Relaxed structures: Fd-3m La2Sn2O7(100) on F-43m GaP(100)

1 cell of La2Sn2O7(100) on 4 of GaP(100), with [01-1] along [01-1]; the film is strained by +1.5% and +1.5% in the plane and −1.2% along its normal. The learned potential PET-MAD placed the film on the substrate, for up to three pairs of terminations. DFT then relaxed up to 6 Å on each side of the interface, with the rest of the substrate held and the rest of the film rigid, and the same atoms of each slab alone.

The interface (28 Ga, 14 La, 49 O, 28 P and 14 Sn atoms), relaxed in r2SCAN+rVV10:
133
Lattice="0 7.6854 0 -7.6854 0 0 0 0 50.4" pbc="T T F"
Ga -5.764 1.923 7.08
Ga -1.921 5.766 7.08
P -1.918 0.254 7.21
P -1.916 3.591 7.211
P -5.761 4.096 7.21
P -5.759 7.434 7.211
Ga -7.683 3.841 8.658
Ga -3.838 3.842 8.657
Ga -7.681 7.685 8.657
Ga -3.84 7.684 8.658
P -7.679 1.92 10.042
P -3.845 1.92 10.041
P -3.836 5.762 10.042
P -0.002 5.763 10.041
Ga -5.759 1.921 11.397
Ga -1.92 1.922 11.389
Ga -5.763 5.765 11.389
Ga -1.917 5.763 11.397
P -5.764 0 12.75
P -1.921 0 12.75
P -5.764 3.843 12.75
P -1.921 3.843 12.75
Ga -3.843 0 14.109
Ga 0 0 14.109
Ga -3.843 3.843 14.109
Ga 0 3.843 14.109
P -3.843 1.921 15.467
P 0 1.921 15.467
P -3.843 5.764 15.467
P 0 5.764 15.467
Ga -5.764 1.921 16.826
Ga -1.921 1.921 16.826
Ga -5.764 5.764 16.826
Ga -1.921 5.764 16.826
P -5.764 0 18.185
P -1.921 0 18.185
P -5.764 3.843 18.185
P -1.921 3.843 18.185
Ga -3.851 3.847 19.511
Ga -7.674 3.856 19.555
Ga -7.679 7.669 19.556
Ga -3.855 7.674 19.565
P -7.646 1.92 20.885
P -3.9 1.956 20.858
P -3.867 5.716 20.909
P -7.666 5.759 20.959
Ga -1.945 2.059 22.113
Ga -5.759 1.836 22.326
Ga -1.958 5.89 22.266
Ga -5.734 5.619 22.365
P -1.942 0.227 23.469
P -1.908 3.9 23.609
P -5.621 7.563 23.646
P -6.022 3.662 23.79
Ga -3.719 0.142 25.057
Sn -3.921 3.459 25.218
Ga -0.398 3.361 25.463
La -0.065 7.077 25.504
O -4.351 1.637 26.192
O -7.54 1.734 26.336
O -2.152 3.267 26.407
O -2.47 7.157 26.368
O -7.615 4.893 26.481
O -4.458 4.777 26.627
O -6.102 7.156 27.16
Sn -6.052 1.397 27.8
La -2.348 5.272 27.846
La -2.248 1.375 27.864
Sn -6.051 5.211 27.866
O -6.069 3.28 28.62
O -7.671 1.044 29.081
O -4.468 1.064 29.075
O -7.649 5.57 29.143
O -2.255 3.322 29.189
O -4.513 5.579 29.185
O -2.243 7.159 29.63
La -4.134 3.328 30.517
La -0.334 3.336 30.478
Sn -4.163 7.173 30.478
Sn -0.312 7.166 30.46
O -6.082 7.172 31.302
O -3.815 1.062 31.773
O -0.663 1.062 31.773
O -6.081 3.329 31.773
O -3.815 5.596 31.773
O -0.663 5.596 31.773
O -2.239 3.329 32.245
La -6.082 1.408 33.095
Sn -2.239 1.407 33.095
Sn -2.239 5.25 33.095
La -6.082 5.25 33.095
O -2.239 7.171 33.945
O -3.815 1.753 34.417
O -0.663 1.753 34.416
O -3.815 4.905 34.417
O -0.663 4.905 34.416
O -6.082 7.172 34.416
O -6.082 3.329 34.887
Sn -4.16 3.329 35.738
Sn -0.318 3.329 35.738
La -4.16 7.172 35.738
La -0.317 7.172 35.738
O -2.239 3.329 36.588
O -7.658 1.753 37.059
O -4.506 1.753 37.06
O -7.657 4.905 37.06
O -4.506 4.905 37.06
O -2.239 7.172 37.059
O -6.082 7.171 37.531
Sn -6.082 1.429 38.367
La -2.24 1.451 38.384
Sn -6.082 5.233 38.406
La -2.242 5.211 38.424
O -6.085 3.325 39.265
O -4.466 1.083 39.616
O -0.012 1.083 39.616
O -4.461 5.593 39.67
O -0.018 5.592 39.671
O -2.24 3.307 39.792
O -2.24 7.16 40.178
Sn -4.166 7.203 40.924
Sn -0.313 7.204 40.921
La -4.213 3.183 41.217
La -0.263 3.191 41.21
O -6.083 7.133 41.538
O -4.068 1.03 42.3
O -0.414 1.032 42.297
O -3.925 5.763 42.448
O -0.548 5.769 42.449
O -6.082 2.973 42.536
O -2.232 3.326 42.783
Sn -2.236 5.205 43.186
La -6.088 0.895 43.331

The strained slab of Fd-3m La2Sn2O7(100) alone (14 La, 49 O and 14 Sn atoms), relaxed in r2SCAN+rVV10:
77
Lattice="0 7.6854 0 -7.6854 0 0 0 0 32" pbc="T T F"
La -7.545 7.167 7.052
O -4.933 1.451 7.662
Sn -4.55 3.324 7.707
O -4.932 5.197 7.662
O -2.634 3.323 7.936
O -1.89 7.166 7.898
O -0.02 1.523 8.133
O -0.02 5.124 8.133
O -6.188 7.166 8.895
La -2.096 1.355 9.239
La -2.095 5.292 9.239
Sn -6.141 1.342 9.449
Sn -6.141 5.305 9.449
O -5.564 3.323 9.661
O -4.512 1.079 10.697
O -2.216 3.324 10.722
O -4.512 5.569 10.697
O -7.614 1.185 10.849
O -7.615 5.463 10.849
O -2.201 7.166 11.169
La -4.12 3.324 11.989
Sn -4.147 7.166 12.008
Sn -0.319 7.166 12.057
La -0.446 3.323 12.156
O -6.092 7.166 12.885
O -3.825 1.057 13.357
O -0.673 1.057 13.357
O -6.091 3.324 13.356
O -3.825 5.59 13.356
O -0.673 5.59 13.356
O -2.249 3.323 13.828
La -6.092 1.402 14.678
Sn -2.249 1.402 14.678
La -6.092 5.245 14.678
Sn -2.249 5.245 14.678
O -2.249 7.166 15.528
O -3.825 1.748 16
O -0.673 1.748 16
O -3.825 4.899 16
O -0.673 4.9 15.999
O -6.091 7.166 15.999
O -6.092 3.323 16.47
Sn -4.17 3.324 17.321
Sn -0.328 3.324 17.321
La -4.17 7.166 17.321
La -0.327 7.166 17.321
O -2.249 3.324 18.171
O -7.668 1.747 18.642
O -4.516 1.747 18.643
O -7.667 4.899 18.643
O -4.516 4.899 18.643
O -2.249 7.166 18.642
O -6.092 7.166 19.114
Sn -6.092 1.424 19.95
La -2.25 1.445 19.967
Sn -6.092 5.228 19.989
La -2.252 5.205 20.007
O -6.095 3.32 20.849
O -4.476 1.077 21.199
O -0.022 1.078 21.199
O -4.471 5.587 21.253
O -0.028 5.587 21.254
O -2.25 3.302 21.376
O -2.25 7.155 21.761
Sn -4.176 7.198 22.508
Sn -0.323 7.198 22.505
La -4.223 3.178 22.8
La -0.273 3.185 22.793
O -6.093 7.127 23.121
O -4.078 1.024 23.883
O -0.424 1.026 23.881
O -3.935 5.758 24.031
O -0.557 5.763 24.032
O -6.092 2.967 24.119
O -2.242 3.321 24.366
Sn -2.245 5.2 24.769
La -6.098 0.889 24.914

The interface (28 Ga, 14 La, 49 O, 28 P and 14 Sn atoms), relaxed in r2SCAN+rVV10:
133
Lattice="0 7.6854 0 -7.6854 0 0 0 0 51.84" pbc="T T F"
P -1.919 3.831 6.812
P -5.761 7.674 6.812
Ga -4.31 -0.001 8.509
Ga -3.376 3.841 8.505
Ga -0.467 3.842 8.509
Ga -7.219 7.684 8.505
P -7.683 1.92 9.787
P -3.843 1.922 9.787
P -3.841 5.763 9.787
P 0 5.765 9.787
Ga -5.763 1.947 11.167
Ga -1.92 1.894 11.165
Ga -5.763 5.737 11.165
Ga -1.92 5.79 11.167
P -5.765 3.842 12.536
P -1.922 3.842 12.509
P -5.765 7.684 12.509
P -1.922 7.685 12.536
Ga -3.843 0 13.876
Ga 0 0 13.876
Ga -3.843 3.843 13.876
Ga 0 3.843 13.876
P -3.843 1.921 15.234
P 0 1.921 15.234
P -3.843 5.764 15.234
P 0 5.764 15.234
Ga -5.764 1.921 16.593
Ga -1.921 1.921 16.593
Ga -5.764 5.764 16.593
Ga -1.921 5.764 16.593
P -5.764 0 17.951
P -1.921 0 17.951
P -5.764 3.843 17.951
P -1.921 3.843 17.951
Ga -3.843 0 19.31
Ga 0 0 19.31
Ga -3.843 3.843 19.31
Ga 0 3.843 19.31
P -3.842 1.901 20.633
P -7.678 1.907 20.668
P -7.677 5.779 20.672
P -3.848 5.794 20.708
Ga -1.945 1.847 21.996
Ga -5.73 1.92 22.013
Ga -5.798 5.809 22.093
Ga -1.886 5.806 22.063
P -1.943 3.788 23.266
P -5.889 3.82 23.37
P -1.786 0.028 23.518
P -5.782 0.079 23.512
Ga -3.879 4.246 24.431
Ga -3.784 7.29 24.645
Ga -7.602 1.04 24.797
Ga -0.179 3.519 24.786
P -3.75 5.613 26.21
Sn -3.456 1.177 27.12
La -6.724 5.102 27.121
P -7.421 1.056 27.396
O -1.262 1.135 27.886
O -6.752 2.358 28.004
O -6.844 7.485 28.206
O -3.723 2.679 28.435
O -0.828 4.988 28.439
O -3.731 7.494 28.578
O -5.427 4.975 29.026
La -1.543 3.17 29.625
La -1.576 6.792 29.637
Sn -5.245 3.046 29.753
Sn -5.262 6.914 29.787
O -5.344 1.148 30.568
O -1.463 1.136 30.897
O -6.906 3.372 30.911
O -3.69 3.412 31.01
O -3.706 6.52 31.028
O -6.898 6.575 30.958
O -1.465 4.97 31.45
La -7.26 1.126 32.305
La -3.333 1.131 32.345
Sn -7.223 4.967 32.295
Sn -3.37 4.965 32.356
O -5.3 4.965 33.138
O -5.3 1.122 33.609
O -7.567 3.389 33.609
O -3.034 3.389 33.609
O -7.567 6.541 33.609
O -3.033 6.541 33.609
O -1.457 1.122 34.08
La -5.3 3.043 34.931
Sn -1.458 3.043 34.931
La -5.3 6.887 34.931
Sn -1.458 6.886 34.931
O -1.457 4.965 35.781
O -7.567 2.698 36.252
O -3.034 2.698 36.252
O -5.3 4.965 36.252
O -7.567 7.232 36.252
O -3.034 7.232 36.252
O -5.3 1.122 36.723
Sn -7.222 1.122 37.574
Sn -3.379 1.122 37.574
La -7.221 4.965 37.574
La -3.379 4.965 37.574
O -1.458 1.122 38.424
O -6.876 2.698 38.895
O -3.725 2.698 38.895
O -1.457 4.965 38.895
O -6.876 7.232 38.895
O -3.724 7.232 38.895
O -5.3 4.965 39.366
Sn -5.301 3.027 40.242
Sn -5.301 6.908 40.203
La -1.458 6.929 40.22
La -1.461 3.004 40.26
O -5.304 1.118 41.101
O -6.922 3.385 41.507
O -3.68 3.386 41.506
O -6.916 6.562 41.451
O -3.685 6.561 41.451
O -1.459 1.101 41.628
O -1.459 4.953 42.014
Sn -7.217 4.997 42.757
Sn -3.385 4.996 42.76
La -7.167 0.984 43.045
La -3.432 0.977 43.053
O -5.301 4.926 43.374
O -7.318 6.51 44.133
O -3.286 6.508 44.136
O -7.452 3.562 44.285
O -3.144 3.557 44.284
O -5.3 0.766 44.372
O -1.451 1.119 44.619
Sn -1.454 2.998 45.022
La -5.307 6.373 45.166

The interface (28 Ga, 14 La, 49 O, 28 P and 14 Sn atoms), relaxed in r2SCAN+rVV10:
133
Lattice="0 7.6854 0 -7.6854 0 0 0 0 51.2" pbc="T T F"
Ga -5.764 1.923 6.563
Ga -1.921 5.766 6.563
P -1.918 0.254 6.693
P -1.916 3.591 6.693
P -5.761 4.096 6.693
P -5.759 7.434 6.693
Ga -7.683 3.841 8.141
Ga -3.838 3.842 8.14
Ga -7.681 7.685 8.14
Ga -3.84 7.684 8.141
P -7.679 1.92 9.525
P -3.845 1.92 9.524
P -3.836 5.762 9.525
P -0.002 5.763 9.524
Ga -5.759 1.921 10.88
Ga -1.92 1.922 10.872
Ga -5.763 5.765 10.872
Ga -1.917 5.763 10.88
P -5.764 0 12.233
P -1.921 0 12.233
P -5.764 3.843 12.233
P -1.921 3.843 12.233
Ga -3.843 0 13.592
Ga 0 0 13.592
Ga -3.843 3.843 13.592
Ga 0 3.843 13.592
P -3.843 1.921 14.95
P 0 1.921 14.95
P -3.843 5.764 14.95
P 0 5.764 14.95
Ga -5.764 1.921 16.309
Ga -1.921 1.921 16.309
Ga -5.764 5.764 16.309
Ga -1.921 5.764 16.309
P -5.764 0 17.667
P -1.921 0 17.667
P -5.764 3.843 17.667
P -1.921 3.843 17.667
Ga -7.675 3.865 19.041
Ga -3.855 3.864 19.049
Ga -7.672 7.648 19.026
Ga -3.849 7.675 19.011
P -7.608 1.899 20.333
P -3.829 1.898 20.346
P -3.965 5.806 20.431
P -0.016 5.771 20.471
Ga -1.862 1.952 21.604
Ga -2.035 5.756 21.727
Ga -5.721 1.951 21.751
Ga -5.826 5.758 21.969
P -1.479 3.832 22.965
P -1.893 0.094 23.128
P -5.223 3.775 23.142
P -6.033 0.129 23.374
Ga -3.929 0.517 24.12
O -2.373 3.542 24.322
Ga -6.614 2.715 24.61
Sn -1.313 1.787 25.242
La -1.151 5.549 25.296
O -3.371 1.316 25.751
O -6.018 3.036 26.387
O -3.131 5.623 26.362
O -0.994 0.126 26.485
O -1.301 3.296 26.698
O -7.302 5.594 27.115
La -3.772 3.535 27.163
La -3.346 7.361 27.785
Sn -7.324 3.642 27.867
Sn -7.383 7.44 27.977
O -7.275 1.684 28.684
O -3.478 1.807 28.887
O -5.663 4.006 29.026
O -5.646 7.165 28.956
O -1.275 7.179 29.154
O -1.03 4.009 29.275
O -3.459 5.62 29.591
La -5.329 1.805 30.366
La -1.592 1.865 30.361
Sn -5.356 5.578 30.392
Sn -1.571 5.586 30.446
O -7.304 5.602 31.24
O -7.304 1.76 31.711
O -5.038 4.026 31.711
O -1.886 4.026 31.711
O -5.037 7.178 31.711
O -1.886 7.178 31.711
O -3.462 1.759 32.182
La -7.304 3.681 33.033
Sn -3.462 3.681 33.033
La -7.304 7.524 33.033
Sn -3.462 7.524 33.033
O -3.462 5.602 33.883
O -5.038 0.184 34.354
O -1.886 0.184 34.354
O -5.038 3.336 34.354
O -1.886 3.336 34.354
O -7.304 5.602 34.354
O -7.304 1.76 34.825
Sn -5.383 1.76 35.676
Sn -1.54 1.76 35.676
La -5.383 5.602 35.676
La -1.54 5.602 35.676
O -3.462 1.76 36.526
O -5.728 0.184 36.997
O -1.195 0.184 36.997
O -5.729 3.336 36.997
O -1.195 3.336 36.998
O -3.461 5.602 36.997
O -7.304 5.602 37.468
La -3.475 3.626 38.307
Sn -7.287 3.65 38.294
Sn -7.291 7.545 38.296
La -3.551 7.571 38.368
O -7.299 1.756 39.133
O -5.7 6.97 39.431
O -5.684 3.95 39.553
O -3.403 1.796 39.734
O -1.179 7.306 39.726
O -1.139 3.952 39.804
O -3.346 5.613 40.04
Sn -5.339 5.519 40.807
Sn -1.464 5.666 40.837
La -1.316 1.74 41.009
La -5.207 2.119 41.366
O -7.287 5.607 41.619
O -5.022 7.18 41.972
O -4.82 4.16 42.154
O -7.229 1.232 42.439
O -3.072 1.469 42.625
O -1.866 6.42 42.733
Sn -3.537 7.365 43.288
La -6.902 7.019 43.463
O -4.882 7.192 44.667

The strained slab of Fd-3m La2Sn2O7(100) alone (14 La, 49 O and 14 Sn atoms), relaxed in r2SCAN+rVV10:
77
Lattice="0 7.6854 0 -7.6854 0 0 0 0 34.56" pbc="T T F"
O -1.191 3.151 6.962
La -1.033 5.198 8.167
Sn -1.362 1.82 8.346
O -0.422 0.155 8.909
O -3.145 1.355 9.016
O -2.95 5.521 9.197
O -5.865 3.091 9.482
O -1.194 3.302 9.659
O -7.312 5.577 10.016
La -3.808 3.486 10.26
La -3.439 7.3 10.633
Sn -7.219 3.626 10.827
Sn -7.366 7.435 10.805
O -7.315 1.629 11.596
O -5.653 7.11 11.838
O -3.49 1.693 11.901
O -1.313 7.146 11.918
O -5.647 3.975 12.076
O -0.985 3.984 12.199
O -3.452 5.585 12.507
La -5.324 1.76 13.327
La -1.583 1.831 13.275
Sn -5.344 5.571 13.342
Sn -1.556 5.573 13.341
O -7.297 5.59 14.167
O -7.297 1.748 14.638
O -5.03 4.014 14.638
O -1.878 4.014 14.638
O -5.03 7.166 14.638
O -1.879 7.166 14.638
O -3.454 1.747 15.109
La -7.297 3.669 15.96
Sn -3.454 3.669 15.96
La -7.297 7.512 15.96
Sn -3.454 7.511 15.96
O -3.454 5.59 16.81
O -5.03 0.172 17.281
O -1.878 0.172 17.281
O -5.03 3.324 17.281
O -1.878 3.324 17.281
O -7.297 5.59 17.281
O -7.297 1.747 17.752
Sn -5.376 1.748 18.603
Sn -1.533 1.748 18.603
La -5.376 5.59 18.603
La -1.532 5.59 18.603
O -3.454 1.748 19.453
O -5.721 0.172 19.924
O -1.188 0.171 19.924
O -5.721 3.324 19.924
O -1.187 3.323 19.924
O -3.454 5.59 19.924
O -7.297 5.59 20.395
Sn -7.279 3.638 21.221
La -3.468 3.614 21.234
Sn -7.284 7.533 21.223
La -3.543 7.559 21.295
O -7.292 1.743 22.06
O -5.693 6.958 22.358
O -5.676 3.938 22.48
O -3.396 1.784 22.661
O -1.132 3.94 22.731
O -1.172 7.294 22.653
O -3.338 5.601 22.967
Sn -5.332 5.507 23.734
Sn -1.457 5.654 23.764
La -1.308 1.728 23.936
La -5.2 2.107 24.293
O -7.28 5.595 24.546
O -5.014 7.168 24.899
O -4.812 4.148 25.081
O -7.221 1.22 25.365
O -3.065 1.457 25.552
O -1.858 6.408 25.66
Sn -3.53 7.352 26.214
La -6.895 7.006 26.39
O -4.875 7.179 27.594
